Relaxed surfaces of Co5Rh (Cm)

Miller indices refer to the conventional cell with roughly a = 9.1 Å, b = 2.5 Å, c = 5.9 Å, beta = 104.8°. A slab's termination, or an adsorbate's site, needn't be the most stable one. Unless it was free, the lattice is the bulk crystal's, which may come from another functional.

A (20-1) slab (15 Co and 3 Rh atoms, net moment 27.2 μB), relaxed in PBEsol with the first 6 atoms held:
18
Lattice="2.5316 0 0 1.2658 6.4862 0 0 0 24.4875" pbc="T T F"
Co 1.266 2.139 11.205
Co 2.532 0.013 11.278
Co 2.532 4.324 11.293
Co 1.266 0.657 13.266
Rh 2.532 2.845 13.282
Co 1.266 5.068 13.277
Co 2.532 4.267 7.216
Co 2.532 0.029 7.264
Co 1.266 2.148 7.285
Co 1.266 0.736 9.217
Co 2.532 2.812 9.211
Rh 1.266 5.01 9.225
Co 2.532 4.344 15.309
Co 1.266 6.481 15.289
Co 1.266 2.155 15.352
Co 2.532 2.924 17.24
Co 1.266 4.992 17.213
Rh 1.266 0.703 17.361

A (20-1) slab (15 Co and 3 Rh atoms, net moment 27.2 μB), relaxed in PBEsol with the first 6 atoms held:
18
Lattice="2.5316 0 0 1.2658 6.4862 0 0 0 24.473" pbc="T T F"
Co 1.266 0.657 11.205
Rh 2.532 2.845 11.222
Co 1.266 5.068 11.216
Co 1.266 6.466 13.18
Co 1.266 2.165 13.268
Co 2.532 4.34 13.252
Rh 1.266 5.026 7.14
Co 1.266 0.742 7.256
Co 2.532 2.821 7.258
Co 1.266 2.136 9.148
Co 2.532 0.003 9.186
Co 2.532 4.328 9.185
Rh 1.266 0.674 15.271
Co 2.532 2.902 15.274
Co 1.266 4.973 15.271
Co 1.266 2.189 17.224
Co 2.532 4.313 17.203
Co 1.266 6.427 17.277

A (001) slab (10 Co and 2 Rh atoms, net moment 18.1 μB), relaxed in PBEsol with the first 4 atoms held:
12
Lattice="2.5316 0 0 -1.2658 4.5764 0 0 0 24.1758" pbc="T T F"
Co 1.266 4.574 10.921
Rh 0 2.45 11.287
Co 1.266 0.951 12.889
Co 1.266 3.467 13.223
Co 1.266 2.504 7.238
Co 0 0.379 7.511
Co 0 3.545 9.011
Co 1.266 1.402 9.302
Co 0 2.011 14.743
Co 0 4.474 15.053
Co 1.266 3.058 16.57
Rh 0 0.948 16.995

A (201) slab (20 Co and 4 Rh atoms, net moment 36.3 μB), relaxed in PBEsol with the first 8 atoms held:
24
Lattice="2.5316 0 0 -1.2658 8.3564 0 0 0 25.9469" pbc="T T F"
Rh 0 1.533 11.326
Co 0 7.7 11.468
Co 0 5.441 12.309
Co 1.266 3.332 12.513
Co 1.266 0.949 13.434
Co 1.266 7.219 13.54
Rh 1.266 4.869 14.458
Co 0 2.68 14.6
Co 0 2.636 7.26
Co 1.266 0.594 7.402
Rh 0 6.53 8.103
Co 1.266 4.381 8.347
Co 1.266 2.099 9.194
Co 1.266 8.316 9.384
Co 1.266 5.987 10.248
Co 0 3.9 10.405
Co 0 0.411 15.492
Co 0 6.683 15.66
Co 0 4.299 16.553
Co 1.266 2.213 16.66
Co 1.266 6.02 17.684
Rh 0 8.196 17.677
Co 1.266 3.775 18.507
Co 0 1.776 18.653

A (111) slab (25 Co and 5 Rh atoms, net moment 46.3 μB), relaxed in PBEsol with the first 12 atoms held:
30
Lattice="4.7483 0 0 -0.7866 6.3872 0 0 0 23.8465" pbc="T T F"
Rh 2.361 0.041 10.11
Co 3.679 2.197 10.122
Co 0.221 4.257 10.078
Co 1.945 3.174 11.539
Co 3.285 5.305 11.546
Co 0.579 1.11 11.558
Co 3.004 1.111 12.307
Co 4.295 3.17 12.263
Rh 0.9 5.341 12.294
Co 4.653 0.023 13.742
Co 1.27 2.088 13.724
Co 2.61 4.218 13.731
Co 0.653 1.091 7.319
Co 1.916 3.276 7.343
Co 3.294 5.313 7.349
Rh 3.03 1.127 7.832
Co 4.344 3.251 7.941
Co 0.873 5.318 7.925
Co 4.737 0.013 9.384
Co 1.257 2.188 9.393
Co 2.62 4.254 9.392
Co 2.334 0.022 14.474
Co 3.623 2.095 14.462
Rh 0.214 4.235 14.506
Co 0.6 1.031 15.887
Co 1.956 3.159 15.919
Co 3.214 5.342 15.917
Co 2.965 1.031 16.519
Co 0.894 5.366 16.576
Rh 4.294 3.148 16.741
